Relaxed point defects in AgAlP2S6 (Fdd2)

Each is one defect in a periodic cell, named by the atoms that it adds and removes. Nearby atoms may have rearranged, and its site needn't be the most stable one. Unless it was free, the lattice is the bulk crystal's, which may come from another functional.

One Ag vacancy (Ag5Al6P12S36, charge -1), relaxed in r2SCAN+rVV10:
59
Lattice="0 -10.7668 0 0 -5.3834 10.3682 -11.5963 -5.3834 0" pbc="T T T"
S -7.621 -13.551 0.141
Ag -7.752 -10.758 0.075
S -11.474 -8.165 0.133
S -3.776 -8.142 0.149
S -0.12 -7.988 0.134
Ag -3.832 -5.381 0.078
S -3.972 -2.592 0.141
S -7.819 -8.011 0.156
Al -5.797 -13.458 1.71
Al -9.687 -8.051 1.695
Al -1.911 -8.102 1.692
S -1.99 -10.48 1.944
S -9.604 -5.674 1.945
S -5.734 -11.044 1.976
S -9.734 -10.489 1.978
S -1.859 -5.662 1.973
S -5.861 -5.105 1.97
S -4.063 -13.609 3.456
S -7.53 -13.311 3.459
S -7.925 -8.243 3.479
S -0.198 -8.229 3.458
S -11.394 -7.923 3.463
S -3.667 -7.91 3.472
P -10.703 -16.791 3.578
P -6.844 -11.418 3.621
P -8.619 -10.129 3.617
P -0.891 -10.126 3.577
P -2.974 -6.023 3.613
P -4.75 -4.735 3.615
S -9.779 -16.239 5.318
S -5.68 -16.054 5.34
Ag -9.655 -13.483 5.285
Ag -1.936 -13.431 5.282
S -5.912 -10.868 5.346
S -9.554 -10.707 5.335
S -1.813 -10.679 5.318
Ag -5.797 -8.079 5.255
S -2.037 -5.447 5.329
Al -11.594 -16.152 6.883
Al -3.841 -16.11 6.928
Al -7.751 -10.809 6.935
S -3.796 -7.781 7.149
S -11.547 -18.561 7.155
S -3.957 -13.688 7.156
S -7.633 -13.232 7.162
S -7.798 -8.373 7.152
S -0.044 -8.359 7.155
S -5.628 -16.306 8.644
S -9.847 -16.014 8.622
S -2.154 -15.969 8.642
S -9.438 -10.952 8.648
S -1.748 -10.908 8.618
S -5.965 -10.611 8.653
P -10.538 -14.12 8.814
P -2.835 -14.084 8.793
P -8.757 -12.836 8.797
P -1.053 -12.8 8.812
P -6.679 -8.728 8.792
P -4.914 -7.421 8.789

One Al vacancy (Ag6Al5P12S36, charge +1), relaxed in r2SCAN+rVV10:
59
Lattice="0 -10.7668 0 0 -5.3834 10.3682 -11.5963 -5.3834 0" pbc="T T T"
S -11.471 -8.188 0.048
S -0.12 -7.951 0.044
S -7.628 -13.593 0.134
Ag -7.865 -10.779 0.122
Ag -3.728 -5.363 0.113
S -3.965 -2.543 0.134
S -3.803 -8.144 0.234
S -7.791 -8.002 0.247
Al -5.795 -13.455 1.653
Al -9.705 -8.064 1.711
Al -1.89 -8.082 1.699
S -5.888 -11.037 1.884
S -1.921 -10.504 1.889
S -9.674 -5.641 1.895
S -5.708 -5.106 1.876
S -9.798 -10.514 2.011
S -1.805 -5.632 2
S -0.199 -8.238 3.436
S -11.4 -7.902 3.444
S -4.042 -13.559 3.487
S -7.556 -13.354 3.493
S -7.987 -8.27 3.54
S -3.615 -7.878 3.528
P -10.68 -16.775 3.639
P -6.906 -11.435 3.616
P -0.921 -10.13 3.635
P -4.692 -4.712 3.61
P -8.684 -10.159 3.661
P -2.916 -5.99 3.653
Ag -5.793 -8.072 5.204
S -9.659 -16.291 5.275
S -5.709 -16.048 5.272
Ag -9.584 -13.702 5.328
Ag -2.013 -13.199 5.332
S -5.886 -10.866 5.277
S -1.945 -10.609 5.269
S -9.571 -10.809 5.379
S -2.026 -5.343 5.369
Al -3.896 -16.1 6.9
Al -7.698 -10.813 6.906
S -11.417 -13.636 7.077
S -0.174 -13.266 7.072
S -7.796 -8.393 7.139
S -3.797 -7.752 7.139
S -4.041 -13.716 7.211
S -7.546 -13.195 7.225
S -5.668 -16.298 8.625
S -5.925 -10.608 8.63
S -9.695 -16.057 8.73
S -2.217 -15.951 8.724
P -10.446 -14.191 8.737
P -1.145 -12.717 8.733
S -9.37 -10.959 8.736
S -1.895 -10.85 8.726
P -6.668 -8.741 8.776
P -4.924 -7.397 8.775
P -2.896 -14.045 8.851
P -8.693 -12.865 8.861
Ag -11.594 -10.763 10.326

One Al vacancy (Ag6Al5P12S36, charge -1, atomic moments summing to 1.5 μB), relaxed in r2SCAN+rVV10:
59
Lattice="0 -10.7668 0 0 -5.3834 10.3682 -11.5963 -5.3834 0" pbc="T T T"
Ag -11.583 -16.136 0.005
S -7.618 -13.578 0.125
Ag -7.853 -10.726 0.062
S -11.479 -8.164 0.112
S -0.114 -7.972 0.098
Ag -3.735 -5.405 0.06
S -3.979 -2.559 0.125
S -3.784 -8.197 0.203
S -7.81 -7.947 0.217
Al -5.798 -13.454 1.686
Al -1.892 -8.106 1.702
Al -9.702 -8.038 1.717
S -5.825 -11.03 1.905
S -1.922 -10.513 1.908
S -9.658 -5.633 1.924
S -5.768 -5.112 1.899
S -9.77 -10.481 1.996
S -1.828 -5.665 1.987
S -4.035 -13.587 3.445
S -7.552 -13.328 3.448
S -0.21 -8.238 3.449
S -7.942 -8.251 3.506
S -11.382 -7.899 3.463
S -3.655 -7.899 3.49
P -6.883 -11.427 3.594
P -8.654 -10.135 3.639
P -2.942 -6.017 3.632
P -4.709 -4.721 3.589
P -10.673 -16.763 3.667
P -0.92 -10.139 3.657
Ag -5.793 -8.074 5.228
S -9.652 -16.305 5.295
S -5.695 -16.036 5.282
S -5.897 -10.881 5.288
S -9.558 -10.758 5.349
S -1.952 -10.586 5.28
S -2.035 -5.4 5.342
Ag -9.718 -13.742 5.407
Ag -1.896 -13.149 5.399
Al -3.872 -16.111 6.89
Al -7.72 -10.805 6.896
S -7.796 -8.379 7.131
S -3.8 -7.771 7.132
S -3.984 -13.728 7.184
S -11.556 -13.557 7.173
S -0.047 -13.347 7.154
S -7.613 -13.188 7.196
S -5.655 -16.304 8.606
S -5.944 -10.607 8.614
S -9.767 -16.008 8.719
S -2.19 -15.985 8.683
P -1.078 -12.752 8.743
S -9.403 -10.928 8.694
S -1.835 -10.902 8.706
P -10.52 -14.158 8.758
P -2.845 -14.073 8.83
P -8.75 -12.84 8.843
P -6.674 -8.734 8.77
P -4.924 -7.409 8.769

One Al vacancy (Ag6Al5P12S36, charge -3), relaxed in r2SCAN+rVV10:
59
Lattice="0 -10.7668 0 0 -5.3834 10.3682 -11.5963 -5.3834 0" pbc="T T T"
Ag -11.589 -16.146 0.089
S -7.606 -13.575 0.087
S -3.99 -2.566 0.087
S -3.763 -8.257 0.193
S -11.489 -8.142 0.183
S -0.106 -8 0.182
S -7.831 -7.882 0.197
Al -5.798 -13.456 1.675
Al -1.883 -8.126 1.722
Al -9.712 -8.018 1.725
S -5.787 -11.026 1.904
S -1.949 -10.511 1.945
S -5.809 -5.118 1.902
S -9.746 -10.457 1.974
S -1.852 -5.688 1.973
S -9.643 -5.633 1.951
S -4.042 -13.587 3.383
S -7.552 -13.324 3.385
S -7.905 -8.253 3.485
S -0.228 -8.245 3.485
S -11.368 -7.896 3.488
S -3.693 -7.894 3.481
P -6.871 -11.437 3.56
P -8.633 -10.132 3.611
P -2.965 -6.015 3.61
P -4.724 -4.707 3.557
P -10.661 -16.756 3.699
P -0.935 -10.151 3.695
Ag -5.794 -8.071 5.202
S -9.621 -16.337 5.31
S -5.681 -15.986 5.284
S -5.912 -10.923 5.285
S -9.548 -10.75 5.312
S -1.976 -10.567 5.305
S -2.048 -5.398 5.31
Ag -9.921 -13.84 5.549
Ag -1.679 -13.062 5.554
Al -3.848 -16.084 6.876
Al -7.747 -10.827 6.877
S -7.78 -8.383 7.091
S -3.816 -7.761 7.092
S -3.909 -13.705 7.171
S -7.683 -13.205 7.176
S -11.469 -18.845 7.289
S -0.125 -8.065 7.293
S -5.656 -16.299 8.575
S -2.181 -16.021 8.641
S -9.414 -10.89 8.641
S -5.94 -10.61 8.577
S -9.831 -15.951 8.724
S -1.76 -10.959 8.718
P -6.67 -8.736 8.737
P -4.926 -7.407 8.736
P -10.605 -14.119 8.778
P -2.782 -14.095 8.825
P -8.811 -12.814 8.828
P -0.988 -12.792 8.776
Ag -7.827 -16.001 10.326
Ag -3.761 -10.903 10.32

One Al vacancy (Ag6Al5P12S36, charge -2, atomic moments summing to 0.7 μB), relaxed in r2SCAN+rVV10:
59
Lattice="0 -10.7668 0 0 -5.3834 10.3682 -11.5963 -5.3834 0" pbc="T T T"
Ag -7.831 -10.646 0.006
Ag -3.759 -5.491 0.002
Ag -11.587 -16.145 0.086
S -7.61 -13.571 0.079
S -3.987 -2.569 0.081
S -3.761 -8.24 0.188
S -11.489 -8.123 0.192
S -0.104 -8.017 0.189
S -7.834 -7.901 0.195
Al -5.799 -13.456 1.662
Al -1.89 -8.122 1.733
Al -9.705 -8.023 1.74
S -5.814 -11.014 1.872
S -5.784 -5.129 1.872
S -9.764 -10.465 1.971
S -1.942 -10.522 1.966
S -1.835 -5.68 1.967
S -9.649 -5.622 1.974
S -4.045 -13.582 3.373
S -7.55 -13.33 3.375
P -6.88 -11.439 3.549
S -7.917 -8.257 3.476
S -0.217 -8.241 3.492
S -11.379 -7.902 3.497
S -3.681 -7.89 3.47
P -4.717 -4.705 3.548
P -8.643 -10.138 3.61
P -2.955 -6.009 3.606
P -10.676 -16.767 3.714
P -0.923 -10.141 3.71
Ag -5.794 -8.07 5.202
S -9.63 -16.338 5.327
S -5.687 -15.994 5.263
S -5.908 -10.916 5.262
S -9.56 -10.747 5.312
S -1.971 -10.567 5.322
S -2.036 -5.402 5.307
Ag -9.9 -13.821 5.532
Ag -1.701 -13.085 5.533
Al -3.849 -16.096 6.86
Al -7.744 -10.816 6.861
S -7.78 -8.383 7.083
S -3.814 -7.762 7.085
S -3.902 -13.718 7.164
S -7.689 -13.193 7.17
S -11.474 -18.822 7.279
S -0.118 -8.081 7.283
S -5.655 -16.298 8.571
S -5.939 -10.611 8.572
S -2.174 -16.025 8.66
S -9.824 -15.935 8.745
S -1.768 -10.972 8.738
S -9.417 -10.884 8.663
P -6.671 -8.735 8.729
P -4.925 -7.407 8.729
P -10.607 -14.089 8.788
P -2.787 -14.104 8.824
P -8.804 -12.806 8.829
P -0.986 -12.818 8.785

One P vacancy (Ag6Al6P11S36, charge +1), relaxed in r2SCAN+rVV10:
59
Lattice="0 -10.7668 0 0 -5.3834 10.3682 -11.5963 -5.3834 0" pbc="T T T"
S -7.612 -13.712 0.16
S -0.033 -7.967 0.227
Ag -4.071 -5.563 0.267
S -3.934 -2.764 0.251
S -3.711 -8.232 0.392
Al -9.212 -8.278 1.263
Al -5.815 -13.494 1.745
S -9.958 -6.184 1.796
S -5.746 -11.089 1.875
Al -1.866 -8.002 1.877
S -9.73 -10.429 1.961
S -1.935 -5.58 2.073
S -5.962 -5.121 2.131
S -1.771 -10.409 2.257
S -7.72 -8.194 3.19
S -10.929 -7.045 3.411
S -7.574 -13.254 3.465
P -8.517 -10.004 3.538
S -4.137 -13.602 3.565
P -6.814 -11.378 3.553
S -3.684 -7.862 3.603
S -0.342 -7.957 3.747
P -3.016 -5.965 3.745
P -4.823 -4.729 3.756
P -0.937 -9.885 4.002
S -10.658 -16.196 4.665
Ag -9.733 -12.976 5.045
S -5.846 -10.77 5.239
S -9.496 -10.373 5.285
Ag -5.726 -8.019 5.355
S -5.74 -16.058 5.487
Ag -2.406 -13.215 5.526
S -2.134 -10.553 5.525
S -2.09 -5.333 5.453
S -7.604 -13.158 6.803
Al -7.646 -10.737 6.82
Al -3.896 -16.184 7.033
S -11.538 -13.852 6.957
Al -0.27 -10.852 6.95
S -0.13 -13.225 7.143
S -7.712 -8.355 7.178
S -3.697 -7.814 7.265
S -4.067 -13.78 7.448
S -9.676 -16.17 8.162
P -10.349 -14.3 8.528
P -8.629 -12.94 8.511
S -9.383 -11.069 8.548
S -5.912 -10.679 8.587
S -5.538 -16.399 8.822
S -2.093 -16.012 8.823
P -6.607 -8.799 8.811
P -1.066 -12.824 8.914
S -1.707 -10.917 8.852
P -4.829 -7.518 8.907
P -2.829 -14.142 9.005
S -7.521 -13.575 10.115
Ag -11.548 -21.401 10.346
Ag -8.05 -16.514 10.253
S -11.231 -13.865 10.266

One P vacancy (Ag6Al6P11S36, charge -1), loosely relaxed in r2SCAN+rVV10:
59
Lattice="0 -10.7668 0 0 -5.3834 10.3682 -11.5963 -5.3834 0" pbc="T T T"
S -11.443 -8.663 0.036
Ag -7.752 -10.878 0.11
S -7.795 -8.206 0.099
S -0.003 -7.889 0.077
Ag -3.9 -5.507 0.149
S -7.591 -13.536 0.188
S -3.929 -2.608 0.188
S -3.644 -8.249 0.268
Al -9.696 -8.333 1.572
Al -5.754 -13.423 1.757
Al -1.775 -8.053 1.791
S -10.164 -6.145 1.862
S -5.663 -11.013 2.032
S -1.902 -5.603 1.985
S -5.876 -5.071 2.021
S -9.67 -10.663 2.051
S -1.706 -10.381 2.189
S -11.383 -7.566 2.878
S -4.008 -13.615 3.494
S -7.448 -13.286 3.511
S -8.005 -8.225 3.498
S -3.674 -7.889 3.51
S -0.214 -7.947 3.554
P -2.98 -6.012 3.649
P -6.778 -11.39 3.677
P -8.582 -10.135 3.674
P -4.747 -4.727 3.662
P -0.675 -9.902 3.914
S -10.499 -15.922 4.835
Ag -5.824 -8.095 5.148
S -5.695 -16.042 5.38
Ag -9.589 -13.493 5.356
Ag -2.208 -13.115 5.371
S -5.84 -10.846 5.403
S -9.513 -10.707 5.39
S -2.017 -10.437 5.391
S -2.052 -5.402 5.359
Al -0.161 -10.671 6.791
Al -3.852 -5.406 6.926
S -0.072 -13.139 7.009
Al -7.696 -10.813 6.953
S -7.592 -13.229 7.135
S -7.771 -8.392 7.202
S -0.108 -8.21 7.161
S -3.787 -7.811 7.179
S -3.966 -13.773 7.284
S -9.769 -16.06 8.167
P -10.524 -14.238 8.65
S -5.554 -16.321 8.696
S -2.042 -16.013 8.69
S -9.371 -11.02 8.694
S -1.793 -10.915 8.67
S -5.949 -10.627 8.722
P -8.744 -12.943 8.778
P -1.037 -12.772 8.756
P -6.645 -8.733 8.838
P -4.867 -7.444 8.839
P -2.763 -14.136 8.871
Ag -11.552 -21.329 10.333

One P vacancy (Ag6Al6P11S36, charge -3), loosely relaxed in r2SCAN+rVV10:
59
Lattice="0 -10.7668 0 0 -5.3834 10.3682 -11.5963 -5.3834 0" pbc="T T T"
Ag -11.511 -15.971 0.011
S -7.656 -13.551 0.127
Ag -7.838 -10.533 0.087
S -0.038 -2.782 0.097
S -4.024 -2.618 0.108
S -0.015 -7.876 0.212
S -8.008 -7.786 0.153
Ag -3.599 -5.549 0.273
S -3.631 -8.281 0.399
Al -5.822 -13.46 1.688
Al -9.929 -7.757 1.789
S -5.758 -11.008 1.905
S -9.791 -10.286 1.942
S -5.792 -5.162 1.922
S -9.864 -16.252 1.978
S -1.672 -10.643 1.973
Al -1.619 -8.364 1.981
S -1.695 -5.819 2.154
S -0.017 -2.301 3.338
S -4.067 -13.612 3.389
S -7.581 -13.247 3.371
P -11.58 -16.194 3.498
S -11.514 -13.918 3.517
P -6.898 -11.35 3.54
S -7.938 -8.108 3.467
P -8.645 -9.986 3.56
P -4.704 -4.747 3.584
S -3.525 -7.986 3.74
P -2.918 -6.072 3.718
S -9.99 -16.262 5.148
S -1.62 -10.908 5.131
Ag -5.881 -7.984 5.135
Ag -1.799 -13.484 5.153
S -5.694 -15.958 5.316
Ag -9.571 -13.76 5.289
S -5.954 -10.855 5.281
S -9.576 -10.602 5.255
S -2.077 -5.338 5.435
Al -0.013 -10.822 6.73
Al -7.806 -10.725 6.836
Al -3.902 -16.062 6.971
S -7.775 -13.137 7.135
S -0.183 -8.385 7.121
S -7.843 -8.294 7.118
S -3.881 -7.752 7.121
S -11.523 -18.618 7.263
S -3.99 -13.698 7.379
S -9.616 -10.861 8.5
S -9.891 -15.948 8.627
S -6.083 -10.601 8.587
S -5.684 -16.302 8.656
S -2.186 -16.037 8.704
S -1.827 -10.971 8.665
P -10.688 -14.095 8.77
P -8.936 -12.748 8.764
P -6.75 -8.709 8.761
P -4.974 -7.429 8.777
P -1.033 -12.813 8.883
P -2.808 -14.132 8.969

One P vacancy (Ag6Al6P11S36, charge -5), loosely relaxed in r2SCAN+rVV10:
59
Lattice="0 -10.7668 0 0 -5.3834 10.3682 -11.5963 -5.3834 0" pbc="T T T"
S -7.581 -13.578 0.011
S -3.774 -8.252 0.032
S -7.412 -7.916 0.042
Ag -3.98 -5.66 0.02
S -0.097 -8.165 0.092
S -3.985 -2.556 0.069
Ag -8.021 -10.388 0.321
S -11.227 -8.272 0.478
Ag -0.059 -10.953 0.792
Al -5.813 -13.442 1.631
S -2.273 -10.646 1.828
Al -1.867 -8.478 1.756
S -5.819 -11.03 1.891
S -1.92 -5.912 1.888
S -9.428 -5.417 1.923
S -5.856 -5.119 1.867
S -9.825 -11.068 2.015
Al -10.119 -7.342 2.556
S -4.015 -13.655 3.306
S -7.473 -13.394 3.378
S -8.122 -8.384 3.365
S -0.233 -8.272 3.411
S -3.859 -8.005 3.413
P -6.934 -11.457 3.53
P -8.824 -10.297 3.508
P -3.013 -6.183 3.536
P -4.71 -4.779 3.497
S -11.567 -8.437 3.718
P -0.244 -10.327 3.902
Ag -1.962 -12.712 4.583
S -5.67 -16.008 5.243
S -5.947 -10.893 5.227
Ag -5.774 -8.055 5.209
S -2.081 -5.567 5.222
S -10.128 -15.785 5.328
S -9.587 -10.754 5.371
Ag -9.892 -13.268 5.516
S -1.807 -10.391 5.481
Al -7.722 -10.856 6.839
Al -3.814 -5.322 6.814
S -3.855 -13.676 7.015
Al -0.087 -10.579 6.986
S -7.739 -8.369 7.028
S -11.536 -18.401 7.131
S -7.631 -13.24 7.08
S -3.758 -7.781 7.092
S -0.106 -8.173 7.564
S -5.598 -16.28 8.523
S -2.098 -15.959 8.477
S -5.827 -10.558 8.473
S -9.25 -10.93 8.646
S -9.782 -15.938 8.702
P -2.791 -14.069 8.69
P -6.619 -8.707 8.68
P -4.88 -7.383 8.709
P -0.994 -12.799 8.812
P -8.541 -12.829 8.869
S -1.675 -10.887 8.876
P -10.405 -14.035 9.046

One P vacancy (Ag6Al6P11S36, charge -2, atomic moments summing to 0.7 μB), loosely relaxed in r2SCAN+rVV10:
59
Lattice="0 -10.7668 0 0 -5.3834 10.3682 -11.5963 -5.3834 0" pbc="T T T"
Ag -11.549 -16.021 0.014
S -7.655 -13.539 0.142
Ag -7.832 -10.558 0.098
S -0.059 -2.818 0.095
S -4.018 -2.634 0.118
S -0.015 -7.872 0.202
S -8.036 -7.795 0.153
Ag -3.598 -5.516 0.278
S -3.621 -8.261 0.399
Al -5.815 -13.456 1.697
Al -9.943 -7.824 1.76
S -9.921 -16.263 1.941
S -5.747 -11.003 1.906
S -9.789 -10.302 1.947
S -5.789 -5.157 1.934
S -1.632 -10.653 1.95
Al -1.64 -8.318 1.977
S -1.68 -5.799 2.156
S -0.013 -2.303 3.35
S -4.062 -13.612 3.418
S -7.571 -13.233 3.385
P -11.571 -16.213 3.505
S -11.528 -13.944 3.527
P -6.888 -11.335 3.545
S -7.946 -8.095 3.452
P -8.64 -9.977 3.565
P -4.699 -4.748 3.596
S -3.503 -7.988 3.716
P -2.906 -6.066 3.718
S -9.982 -16.254 5.114
S -1.622 -10.934 5.079
Ag -5.887 -7.985 5.141
Ag -1.773 -13.512 5.186
S -5.685 -15.984 5.323
Ag -9.554 -13.747 5.258
S -5.951 -10.831 5.287
S -9.576 -10.587 5.261
S -2.057 -5.358 5.445
Al -0.004 -10.792 6.733
Al -7.801 -10.698 6.837
Al -3.899 -16.087 6.972
S -7.808 -13.107 7.137
S -0.199 -8.382 7.106
S -7.853 -8.283 7.134
S -3.866 -7.759 7.131
S -11.535 -18.597 7.239
S -3.967 -13.719 7.368
S -9.67 -10.856 8.535
S -9.892 -15.945 8.594
S -1.826 -10.958 8.641
S -6.11 -10.602 8.598
S -5.654 -16.302 8.675
S -2.147 -16.026 8.737
P -10.704 -14.101 8.756
P -8.966 -12.739 8.769
P -6.755 -8.703 8.773
P -4.966 -7.437 8.787
P -1.034 -12.797 8.874
P -2.795 -14.124 8.972

One P vacancy (Ag6Al6P11S36, charge -4, atomic moments summing to 0.6 μB), loosely relaxed in r2SCAN+rVV10:
59
Lattice="0 -10.7668 0 0 -5.3834 10.3682 -11.5963 -5.3834 0" pbc="T T T"
Ag -4.047 -5.748 0.047
S -3.703 -8.366 0.131
S -0.071 -8.13 0.115
S -3.973 -2.576 0.094
Ag -8.024 -10.378 0.293
S -11.24 -8.208 0.437
Ag -11.536 -16.257 0.646
Al -5.835 -13.466 1.62
Al -1.843 -8.297 1.765
S -5.828 -11.053 1.858
S -1.932 -5.806 1.882
S -5.871 -5.131 1.899
S -9.43 -16.149 1.975
S -9.832 -11.038 1.981
S -1.976 -10.564 2.124
Al -10.081 -7.344 2.52
S -4.056 -13.639 3.353
S -7.502 -13.392 3.36
S -8.113 -8.383 3.353
S -3.807 -7.961 3.407
P -6.934 -11.463 3.51
P -8.818 -10.296 3.484
S -0.237 -8.173 3.457
P -3.005 -6.114 3.55
P -4.735 -4.764 3.53
S -0.002 -3.007 3.643
P -0.485 -10.182 3.901
Ag -1.948 -12.743 4.644
S -10.261 -15.86 5.236
S -5.937 -10.902 5.202
Ag -5.722 -8.1 5.222
S -2.069 -5.527 5.24
S -5.674 -16.032 5.273
S -9.59 -10.776 5.331
Ag -9.823 -13.374 5.478
S -1.91 -10.381 5.482
Al -7.725 -10.864 6.799
Al -3.813 -5.356 6.838
S -7.642 -13.258 7.034
Al -0.121 -10.59 6.992
S -7.712 -8.394 7.015
S -11.564 -18.421 7.13
S -3.861 -13.713 7.101
S -3.737 -7.798 7.106
S -0.127 -8.183 7.515
S -5.579 -16.307 8.545
S -2.048 -16.007 8.51
S -5.809 -10.593 8.46
S -9.251 -10.939 8.608
S -9.834 -15.938 8.663
P -2.753 -14.132 8.734
P -6.606 -8.745 8.676
P -4.869 -7.414 8.726
P -8.55 -12.839 8.825
P -1 -12.809 8.821
S -1.725 -10.914 8.865
P -10.427 -14.021 9.004
S -7.586 -18.999 10.363
S -7.418 -13.309 10.367

One S vacancy (Ag6Al6P12S35, charge -2), loosely relaxed in r2SCAN+rVV10:
59
Lattice="0 -10.7668 0 0 -5.3834 10.3682 -11.5963 -5.3834 0" pbc="T T T"
S -7.615 -13.503 0.082
Ag -7.585 -10.602 0.054
S -3.652 -8.303 0.075
S -0.048 -7.981 0.116
Ag -4.021 -5.653 0.065
S -3.986 -2.618 0.102
S -7.782 -7.924 0.182
S -0.026 -2.795 0.242
S -9.694 -5.651 1.6
Al -5.833 -13.445 1.676
Al -1.818 -8.133 1.669
Al -9.772 -7.903 1.731
S -1.877 -5.678 1.877
S -5.912 -5.102 1.947
S -5.712 -11.033 1.966
S -1.887 -10.496 1.982
S -9.697 -10.375 1.963
S -4.075 -13.615 3.405
S -7.577 -13.275 3.402
S -3.671 -7.925 3.371
S -7.906 -8.157 3.544
S -0.111 -8.234 3.509
P -2.973 -6.041 3.522
P -6.879 -11.389 3.588
P -0.715 -10.163 3.619
P -8.626 -10.043 3.622
S -11.326 -7.844 3.623
P -4.748 -4.746 3.561
P -10.41 -16.73 3.867
Ag -1.933 -13.181 5.07
S -2.101 -10.511 5.163
Ag -5.734 -8.178 5.161
S -2.017 -5.485 5.227
S -5.656 -16.056 5.296
S -5.908 -10.939 5.326
S -9.525 -10.736 5.308
Ag -9.65 -14.077 5.567
S -10.391 -16.555 6.162
Al -3.783 -5.371 6.835
Al -7.758 -10.84 6.864
Al -0.656 -10.292 6.901
S -3.758 -13.737 7.064
S -7.788 -8.368 7.104
S -3.796 -7.798 7.088
S -7.68 -13.273 7.18
S -0.124 -8.118 7.36
S -2.019 -16.029 8.549
S -5.528 -16.281 8.592
P -0.794 -12.877 8.608
S -9.388 -10.927 8.587
S -5.961 -10.598 8.604
P -2.614 -14.094 8.722
S -1.828 -11.025 8.689
P -6.678 -8.71 8.742
P -4.894 -7.424 8.747
P -8.773 -12.841 8.852
P -10.579 -14.14 8.99
S -9.861 -15.969 9.067
Ag -0.02 -16.108 10.338

One S vacancy (Ag6Al6P12S35, charge -1, atomic moments summing to 0.6 μB), loosely relaxed in r2SCAN+rVV10:
59
Lattice="0 -10.7668 0 0 -5.3834 10.3682 -11.5963 -5.3834 0" pbc="T T T"
Ag -7.679 -10.654 0.036
S -3.637 -8.242 0.038
Ag -3.942 -5.559 0.04
Ag -11.497 -16.053 0.055
S -7.629 -13.52 0.093
S -0.045 -8.006 0.121
S -3.986 -2.606 0.112
S -11.541 -8.082 0.244
S -7.812 -7.926 0.218
Al -1.855 -8.123 1.648
Al -5.828 -13.455 1.672
Al -9.7 -8.016 1.774
S -9.681 -5.676 1.923
S -1.858 -5.689 1.892
S -5.885 -5.113 1.931
S -5.754 -11.033 1.953
S -1.944 -10.523 1.969
S -9.737 -10.449 1.973
S -4.073 -13.627 3.395
S -7.569 -13.301 3.417
S -3.678 -7.937 3.358
S -0.119 -8.274 3.465
P -2.965 -6.057 3.535
P -6.881 -11.41 3.592
P -0.825 -10.158 3.615
P -8.664 -10.12 3.642
S -8.015 -8.204 3.575
S -11.516 -7.984 3.584
P -4.744 -4.761 3.561
P -10.659 -16.905 3.805
Ag -2.045 -13.188 5.101
Ag -5.731 -8.135 5.21
S -2.008 -5.522 5.241
S -5.652 -16.067 5.299
S -5.916 -10.896 5.314
S -9.563 -10.782 5.34
S -2.023 -10.521 5.266
Ag -9.627 -13.824 5.425
S -10.187 -16.412 5.877
Al -3.776 -5.383 6.848
Al -7.74 -10.8 6.884
Al -0.437 -10.331 6.929
S -3.75 -13.742 7.057
S -7.798 -8.357 7.106
S -3.789 -7.803 7.115
S -7.662 -13.223 7.207
S -0.087 -8.107 7.309
S -5.542 -16.271 8.599
S -2.017 -16.038 8.561
P -0.755 -12.904 8.588
S -5.96 -10.584 8.604
P -2.594 -14.101 8.704
S -1.737 -11.031 8.652
S -9.401 -10.892 8.653
P -6.681 -8.698 8.75
P -4.899 -7.409 8.759
S -9.905 -15.931 8.907
P -10.564 -14.061 8.946
P -8.758 -12.795 8.866

One interstitial Ag atom (Ag7Al6P12S36, charge +1), relaxed in r2SCAN+rVV10:
61
Lattice="0 -10.7668 0 0 -5.3834 10.3682 -11.5963 -5.3834 0" pbc="T T T"
Ag -10.868 -15.536 0.105
S -7.609 -13.515 0.135
Ag -7.762 -10.771 0.137
S -3.788 -8.265 0.131
Ag -3.992 -5.55 0.11
S -3.967 -2.653 0.122
S -11.471 -8.34 0.191
S -7.849 -7.998 0.168
S -0.169 -7.871 0.205
Ag -1.654 -1.217 0.153
Al -5.804 -13.444 1.736
Al -2.003 -8.056 1.746
Al -9.654 -8.126 1.763
S -1.935 -5.647 1.936
S -5.742 -11.038 1.966
S -9.738 -10.528 2.004
S -9.563 -5.72 2.028
S -5.9 -5.086 1.958
S -2.169 -10.455 2.08
S -4.08 -13.604 3.461
S -7.541 -13.308 3.468
S -7.94 -8.253 3.497
S -0.245 -8.246 3.467
S -11.431 -7.951 3.474
S -3.733 -7.897 3.455
P -10.755 -16.823 3.635
P -6.834 -11.426 3.625
P -8.614 -10.15 3.639
P -3.028 -6.008 3.593
P -4.795 -4.722 3.61
P -0.927 -10.134 3.654
S -9.805 -16.24 5.335
S -5.735 -16.054 5.326
Ag -9.66 -13.467 5.287
Ag -1.918 -13.475 5.278
S -5.869 -10.876 5.333
Ag -5.808 -8.083 5.271
S -2.057 -5.464 5.291
S -9.546 -10.717 5.354
S -1.855 -10.705 5.37
Al -7.689 -10.789 6.882
Al -0.02 -10.78 6.909
Al -3.89 -5.39 6.852
S -3.939 -13.726 7.127
S -7.788 -8.372 7.147
S -3.776 -7.808 7.12
S -11.529 -18.577 7.185
S -7.645 -13.212 7.172
S -0.08 -8.354 7.162
S -2.024 -15.948 8.484
S -5.547 -16.306 8.643
S -9.844 -16.032 8.615
S -9.507 -10.981 8.565
S -1.775 -10.901 8.644
S -5.999 -10.624 8.667
P -10.545 -14.155 8.773
P -2.83 -14.096 8.767
P -8.775 -12.856 8.805
P -1.077 -12.778 8.789
P -6.676 -8.724 8.792
P -4.888 -7.438 8.757
